Relaxed structures: R-3 La4Ti3O12(10-14) on I-42m Cu2ZnGeSe4(001)

1 cell of La4Ti3O12(10-14) on 2 of Cu2ZnGeSe4(001), with [1-210] along [100]; the film is strained by +3.0% and +0.2% in the plane and −1.0% along its normal. The learned potential PET-MAD placed the film on the substrate, for up to three pairs of terminations. DFT then relaxed up to 6 Å on each side of the interface, with the rest of the substrate held and the rest of the film rigid, and the same atoms of each slab alone.

The interface (16 Cu, 8 Ge, 20 La, 60 O, 32 Se, 15 Ti and 8 Zn atoms), relaxed in r2SCAN+rVV10:
159
Lattice="5.5615 0 0 0 11.123 0 0 0 56" pbc="T T F"
Cu 2.776 0.016 7.186
Cu 2.776 5.577 7.186
Se 4.402 1.509 7.375
Se 1.171 4.062 7.376
Se 4.402 7.07 7.375
Se 1.171 9.623 7.376
Zn 2.779 2.779 8.787
Ge 5.56 5.56 8.847
Zn 2.779 8.341 8.787
Ge 5.56 11.121 8.847
Se 1.375 1.36 10.285
Se 4.185 4.201 10.285
Se 1.375 6.921 10.285
Se 4.185 9.762 10.285
Cu 2.781 0 11.627
Cu 0 2.781 11.627
Cu 2.781 5.561 11.627
Cu 0 8.342 11.627
Se 4.144 1.417 12.971
Se 1.417 4.144 12.971
Se 4.144 6.979 12.971
Se 1.417 9.706 12.971
Zn 0 0 14.411
Ge 2.781 2.781 14.411
Zn 0 5.561 14.411
Ge 2.781 8.342 14.411
Se 1.417 1.417 15.85
Se 4.144 4.144 15.85
Se 1.417 6.979 15.85
Se 4.144 9.706 15.85
Cu 2.781 0 17.195
Cu 0 2.781 17.195
Cu 2.781 5.561 17.195
Cu 0 8.342 17.195
Se 4.198 1.363 18.54
Se 1.363 4.198 18.54
Se 4.198 6.925 18.54
Se 1.363 9.759 18.54
Ge 0 0 19.979
Zn 2.781 2.781 19.979
Ge 0 5.561 19.979
Zn 2.781 8.342 19.979
Se 1.363 1.363 21.418
Se 4.198 4.198 21.418
Se 1.363 6.925 21.418
Se 4.198 9.759 21.418
Cu 5.559 2.785 22.755
Cu 2.817 5.592 22.766
Cu 0.023 8.367 22.753
Cu 2.77 11.108 22.765
Se 4.133 1.421 24.075
Se 1.44 4.144 24.057
Se 4.173 7.022 24.105
Se 1.414 9.708 24.132
Ge 2.732 2.734 25.524
Zn 0.09 5.617 25.49
Zn 0.046 0.095 25.556
Ge 2.836 8.399 25.576
Se 4.233 4.074 26.785
Se 1.601 6.873 27.033
Se 4.064 9.93 26.955
Se 1.515 1.339 27.079
Cu 5.421 8.137 27.698
Cu 0.033 2.638 28.268
O 4.246 7.821 29.191
La 4.043 5.559 29.449
O 4.993 3.142 29.997
O 4.197 0.149 30.22
Ti 3.988 9.351 30.207
O 2.241 2.297 30.382
La 1.163 0.129 30.836
Ti 3.851 2.057 31.134
O 2.537 5.686 31.053
O 2.457 9.219 31.088
O 5.24 5.915 31.458
O 5.186 9.148 31.522
La 1.001 3.795 31.873
O 0.056 1.499 32.293
O 3.849 3.622 32.276
Ti 3.716 5.695 32.572
O 2.853 1.199 32.71
La 1.001 7.646 32.853
O 3.414 7.429 33.184
O 1.257 10.34 33.21
La 3.774 10.045 33.413
O 2.069 5.201 33.592
Ti 1.023 0.854 33.952
O 4.926 5.33 34.093
La 3.786 2.74 34.537
O 0.809 2.972 34.457
O 5.365 8.652 34.828
O 4.99 0.556 34.856
Ti 1.008 4.812 35.121
O 2.242 0.904 35.394
O 2.612 9.094 35.387
O 1.326 6.677 35.699
La 3.786 6.787 35.686
O 2.576 4.293 36.19
Ti 1.008 8.719 36.281
O 5.344 4.625 36.646
La 3.787 10.652 36.894
O 4.166 2.221 36.977
O 0.633 10.336 37.107
La 1.012 1.912 37.18
O 5.007 7.939 37.438
Ti 3.793 3.841 37.795
O 2.219 8.263 37.894
La 1.013 5.766 38.388
O 3.472 5.883 38.397
O 2.558 0.532 38.689
O 2.185 3.466 38.695
Ti 3.789 7.748 38.953
O 5.393 0.908 39.218
O 5.023 3.841 39.225
O 4.107 9.614 39.531
La 1.005 9.724 39.517
O 5.357 7.23 40.021
Ti 3.788 0.532 40.113
O 2.563 7.562 40.477
La 1.006 2.466 40.725
O 1.385 5.158 40.808
O 3.413 2.15 40.938
La 3.793 4.849 41.011
O 2.226 10.876 41.269
Ti 1.012 6.778 41.626
O 5 0.077 41.726
La 3.793 8.702 42.219
O 0.691 8.82 42.228
O 5.338 3.469 42.52
O 4.966 6.403 42.526
Ti 1.008 10.685 42.784
O 2.612 3.845 43.05
O 2.242 6.778 43.056
La 3.771 1.696 43.391
O 1.194 1.399 43.467
O 2.731 10.236 43.785
Ti 0.967 3.515 43.971
O 0.043 10.218 44.376
La 3.786 5.451 44.486
O 0.808 5.17 44.681
O 4.134 8.089 44.685
La 0.985 7.817 45.049
O 4.846 3.189 45.17
Ti 3.872 9.834 45.291
O 3.913 0.759 45.598
O 2.042 2.845 45.641
La 0.927 0.634 46.065
O 2.378 6.391 46.36
O 2.302 9.578 46.413
O 5.124 6.322 46.763
Ti 3.676 2.241 46.862
O 4.93 9.773 46.941
La 0.829 4.279 47.025
O 5.341 2.126 47.576
O 3.386 4.278 47.723
Ti 3.583 6.192 47.672
O 2.65 1.109 47.854
La 3.339 9.776 48.388
O 3.329 7.568 48.839

The strained slab of R-3 La4Ti3O12(10-14) alone (20 La, 60 O and 15 Ti atoms), relaxed in r2SCAN+rVV10:
95
Lattice="5.5615 0 0 0 11.123 0 0 0 33.6" pbc="T T F"
O 4.286 7.978 6.884
La 4.308 5.739 7.354
O 4.974 3.298 7.895
O 4.296 0.115 7.984
Ti 4.066 9.345 8.069
O 2.29 2.246 8.175
La 1.233 0.12 8.734
O 2.689 5.734 8.805
Ti 3.955 2.156 8.89
O 2.53 9.238 8.989
O 5.34 5.943 9.347
O 5.259 9.123 9.386
La 1.135 3.767 9.691
O 0.016 1.547 10.112
O 3.732 3.644 10.141
Ti 3.757 5.696 10.435
O 2.791 1.207 10.577
La 1.073 7.694 10.747
O 3.492 7.433 11.044
O 1.247 10.35 11.082
La 3.841 10.078 11.256
O 2.04 5.295 11.39
Ti 1.096 0.886 11.79
O 4.913 5.292 11.956
O 0.883 3.002 12.281
La 3.843 2.733 12.365
O 5.028 0.594 12.7
O 5.394 8.676 12.693
Ti 1.048 4.829 12.966
O 2.282 0.922 13.238
O 2.652 9.112 13.232
O 1.365 6.694 13.544
La 3.825 6.805 13.531
O 2.615 4.311 14.034
Ti 1.047 8.736 14.126
O 5.383 4.643 14.491
La 3.826 10.67 14.739
O 4.205 2.239 14.822
La 1.051 1.93 15.025
O 0.672 10.354 14.951
O 5.046 7.957 15.282
Ti 3.832 3.859 15.64
O 2.259 8.281 15.739
La 1.052 5.783 16.233
O 3.511 5.901 16.242
O 2.597 0.55 16.534
O 2.224 3.484 16.54
Ti 3.828 7.766 16.798
O 5.432 0.926 17.063
O 5.062 3.859 17.07
O 4.146 9.631 17.376
La 1.044 9.742 17.362
O 5.396 7.247 17.866
Ti 3.828 0.55 17.958
O 2.603 7.58 18.322
La 1.046 2.483 18.57
O 1.424 5.176 18.653
O 3.453 2.168 18.783
La 3.832 4.866 18.856
O 2.265 10.894 19.114
Ti 1.051 6.795 19.471
O 5.039 0.094 19.571
La 3.833 8.72 20.064
O 0.731 8.837 20.073
O 5.378 3.487 20.365
O 5.005 6.42 20.371
Ti 1.048 10.703 20.629
O 2.652 3.862 20.895
O 2.282 6.795 20.901
La 3.81 1.713 21.236
O 1.234 1.417 21.312
O 2.77 10.254 21.63
Ti 1.006 3.533 21.816
O 0.082 10.235 22.221
La 3.826 5.469 22.331
O 0.847 5.188 22.526
O 4.174 8.107 22.53
La 1.025 7.835 22.894
O 4.885 3.207 23.015
Ti 3.911 9.851 23.136
O 3.952 0.776 23.443
O 2.082 2.862 23.486
La 0.966 0.652 23.91
O 2.417 6.408 24.205
O 2.342 9.595 24.258
O 5.164 6.34 24.608
Ti 3.716 2.259 24.707
O 4.969 9.791 24.786
La 0.868 4.297 24.87
O 5.381 2.144 25.421
Ti 3.622 6.21 25.517
O 3.425 4.296 25.568
O 2.689 1.127 25.699
La 3.378 9.794 26.233
O 3.369 7.586 26.684

The interface (16 Cu, 8 Ge, 20 La, 60 O, 32 Se, 15 Ti and 8 Zn atoms), relaxed in r2SCAN+rVV10:
159
Lattice="5.5615 0 0 0 11.123 0 0 0 56" pbc="T T F"
Cu 2.776 0.016 7.326
Cu 2.776 5.577 7.326
Se 4.402 1.509 7.515
Se 1.171 4.062 7.515
Se 4.402 7.07 7.515
Se 1.171 9.623 7.515
Zn 2.779 2.779 8.927
Zn 2.779 8.341 8.927
Ge 5.56 5.56 8.987
Ge 5.56 11.121 8.987
Se 1.375 1.36 10.424
Se 4.185 4.201 10.424
Se 1.375 6.921 10.424
Se 4.185 9.762 10.424
Cu 2.781 0 11.766
Cu 0 2.781 11.766
Cu 2.781 5.561 11.766
Cu 0 8.342 11.766
Se 4.144 1.417 13.111
Se 1.417 4.144 13.111
Se 4.144 6.979 13.111
Se 1.417 9.706 13.111
Zn 0 0 14.55
Ge 2.781 2.781 14.55
Zn 0 5.561 14.55
Ge 2.781 8.342 14.55
Se 1.417 1.417 15.989
Se 4.144 4.144 15.989
Se 1.417 6.979 15.989
Se 4.144 9.706 15.989
Cu 2.781 0 17.334
Cu 0 2.781 17.334
Cu 2.781 5.561 17.334
Cu 0 8.342 17.334
Se 4.198 1.363 18.679
Se 1.363 4.198 18.679
Se 4.198 6.925 18.679
Se 1.363 9.759 18.679
Ge 0 0 20.118
Zn 2.781 2.781 20.118
Ge 0 5.561 20.118
Zn 2.781 8.342 20.118
Se 1.363 1.363 21.557
Se 4.198 4.198 21.557
Se 1.363 6.925 21.557
Se 4.198 9.759 21.557
Cu 0.035 2.814 22.886
Cu 2.806 5.589 22.904
Cu 5.521 8.297 22.902
Cu 2.75 11.096 22.907
Se 4.148 1.434 24.161
Se 1.385 4.219 24.24
Se 1.413 9.634 24.228
Se 4.164 6.945 24.32
Ge 2.814 2.854 25.574
Zn 5.475 11.028 25.599
Ge 2.754 8.284 25.738
Zn 5.544 5.536 25.85
Se 1.46 1.394 26.835
Se 3.968 9.813 27.136
Se 3.979 4.143 27.224
Se 1.506 6.901 27.253
Cu 0.393 8.869 27.819
Cu 5.103 2.273 27.929
O 1.299 9.998 29.135
O 4.906 0.86 29.183
La 2.566 1.151 29.645
Ti 5.295 10.458 30.139
O 3.455 6.237 30.407
La 2.358 8.548 30.678
O 5.071 8.469 30.698
O 3.539 10.63 30.975
O 3.66 2.715 31.062
O 1.051 2.438 31.415
Ti 4.914 6.649 31.38
O 0.77 10.776 31.583
La 2.244 4.668 31.847
O 5.322 4.831 31.974
O 1.272 6.995 32.174
Ti 5.008 2.793 32.269
O 3.991 7.045 32.876
La 2.218 0.976 33.096
O 2.54 9.25 33.101
O 4.608 1.173 33.214
La 4.974 9.662 33.299
O 3.459 3.566 33.591
Ti 2.198 7.646 33.917
O 0.725 3.143 33.999
O 1.919 5.584 34.506
La 5.016 5.642 34.549
O 0.606 8.012 34.757
O 0.986 10.965 34.82
Ti 2.213 3.727 35.077
O 3.447 7.635 35.349
O 3.817 10.568 35.342
La 4.991 1.752 35.641
O 2.531 1.862 35.655
O 3.781 4.246 36.145
Ti 2.213 10.944 36.237
O 0.987 3.914 36.602
La 4.992 9.01 36.849
O 5.37 6.318 36.932
La 2.217 6.627 37.135
O 1.837 9.326 37.062
O 0.65 0.6 37.393
O 3.424 0.276 37.85
Ti 4.998 4.698 37.75
La 2.217 2.774 38.343
O 4.677 2.656 38.352
O 3.762 8.007 38.644
O 3.39 5.073 38.65
Ti 4.994 0.791 38.908
O 0.666 4.698 39.18
O 1.036 7.631 39.174
La 2.21 9.938 39.473
O 5.312 10.049 39.486
O 1 1.31 39.976
Ti 4.993 8.007 40.068
O 3.768 0.977 40.433
La 2.211 6.074 40.681
O 2.59 3.381 40.764
O 4.618 6.389 40.893
La 4.998 3.69 40.967
O 3.431 8.786 41.224
Ti 2.217 1.761 41.582
O 0.643 8.463 41.681
O 1.896 10.843 42.184
La 4.998 10.96 42.175
O 0.609 2.136 42.481
O 0.982 5.07 42.475
Ti 2.213 8.977 42.739
O 3.447 1.761 43.011
O 3.817 4.694 43.005
La 4.978 7.036 43.268
O 2.514 7.127 43.309
O 3.683 9.598 43.816
Ti 2.243 5.047 43.9
O 0.967 9.156 44.242
La 5.016 3.002 44.536
O 5.399 0.429 44.604
La 2.242 0.554 44.693
O 1.871 3.438 44.72
O 0.484 5.688 44.93
O 3.208 5.713 45.587
Ti 5.052 9.922 45.593
O 4.691 7.896 45.863
La 2.239 8.028 45.944
O 3.638 1.925 46.282
Ti 5.135 6.053 46.435
O 3.396 10.27 46.405
O 0.814 10.055 46.783
O 0.91 2.017 47.025
La 2.11 4.121 47.108
O 4.976 4.277 47.114
O 1.042 6.493 47.41
Ti 4.677 2.246 47.779
La 2.24 0.518 48.126
O 4.624 0.713 48.653
O 3.067 2.802 48.68

The strained slab of R-3 La4Ti3O12(10-14) alone (20 La, 60 O and 15 Ti atoms), relaxed in r2SCAN+rVV10:
95
Lattice="5.5615 0 0 0 11.123 0 0 0 33.6" pbc="T T F"
O 4.734 0.399 6.907
O 1.497 10.023 7.196
La 2.69 0.941 7.609
Ti 5.389 10.292 8.063
O 3.417 6.198 8.412
O 5.106 8.388 8.538
La 2.389 8.548 8.78
O 3.659 2.619 9.056
O 3.65 10.595 9.1
O 1.033 2.42 9.438
Ti 4.901 6.606 9.371
O 0.798 10.724 9.579
La 2.218 4.626 9.873
O 5.293 4.812 9.952
O 1.234 6.978 10.207
Ti 4.994 2.757 10.277
O 3.988 7.072 10.849
La 2.208 0.954 11.073
O 4.622 1.161 11.248
O 2.515 9.241 11.15
La 4.972 9.705 11.304
O 3.451 3.553 11.59
O 0.72 3.161 12.007
Ti 2.18 7.634 11.951
O 1.924 5.579 12.517
La 5.008 5.651 12.559
O 0.595 7.994 12.79
O 0.983 10.961 12.834
Ti 2.21 3.718 13.089
O 3.444 7.625 13.361
O 3.814 10.558 13.355
La 4.988 1.742 13.654
O 2.528 1.853 13.667
O 3.778 4.237 14.157
Ti 2.21 10.934 14.249
O 0.984 3.904 14.614
O 5.367 6.308 14.945
La 4.989 9.001 14.862
La 2.214 6.617 15.148
O 1.835 9.316 15.074
O 0.647 0.59 15.405
Ti 4.995 4.688 15.763
O 3.421 0.267 15.862
O 4.674 2.647 16.365
La 2.215 2.764 16.356
O 3.387 5.063 16.663
O 3.76 7.997 16.657
Ti 4.991 0.781 16.921
O 0.663 4.688 17.192
O 1.034 7.621 17.186
La 2.207 9.928 17.485
O 5.309 10.039 17.498
O 0.997 1.3 17.989
Ti 4.99 7.997 18.08
O 3.765 0.968 18.445
La 2.208 6.064 18.693
O 2.587 3.372 18.776
O 4.615 6.379 18.906
La 4.995 3.681 18.979
O 3.428 8.776 19.236
Ti 2.214 1.752 19.594
O 0.64 8.453 19.693
O 1.893 10.833 20.196
La 4.995 10.95 20.187
O 0.606 2.127 20.494
O 0.979 5.06 20.488
Ti 2.21 8.967 20.752
O 3.444 1.752 21.024
O 3.814 4.685 21.017
La 4.975 7.027 21.281
O 2.511 7.118 21.321
O 3.68 9.588 21.828
Ti 2.24 5.037 21.913
O 0.964 9.146 22.254
La 5.013 2.992 22.549
O 5.396 0.419 22.617
La 2.239 0.545 22.705
O 1.868 3.428 22.732
O 0.481 5.678 22.943
O 3.205 5.704 23.599
Ti 5.049 9.912 23.606
O 4.688 7.886 23.875
La 2.236 8.018 23.957
O 3.635 1.915 24.295
Ti 5.131 6.043 24.447
O 3.393 10.26 24.417
O 0.811 10.045 24.795
O 0.907 2.007 25.037
La 2.106 4.111 25.12
O 4.973 4.267 25.126
O 1.039 6.483 25.422
Ti 4.675 2.236 25.792
La 2.237 0.509 26.139
O 4.621 0.704 26.665
O 3.064 2.792 26.693
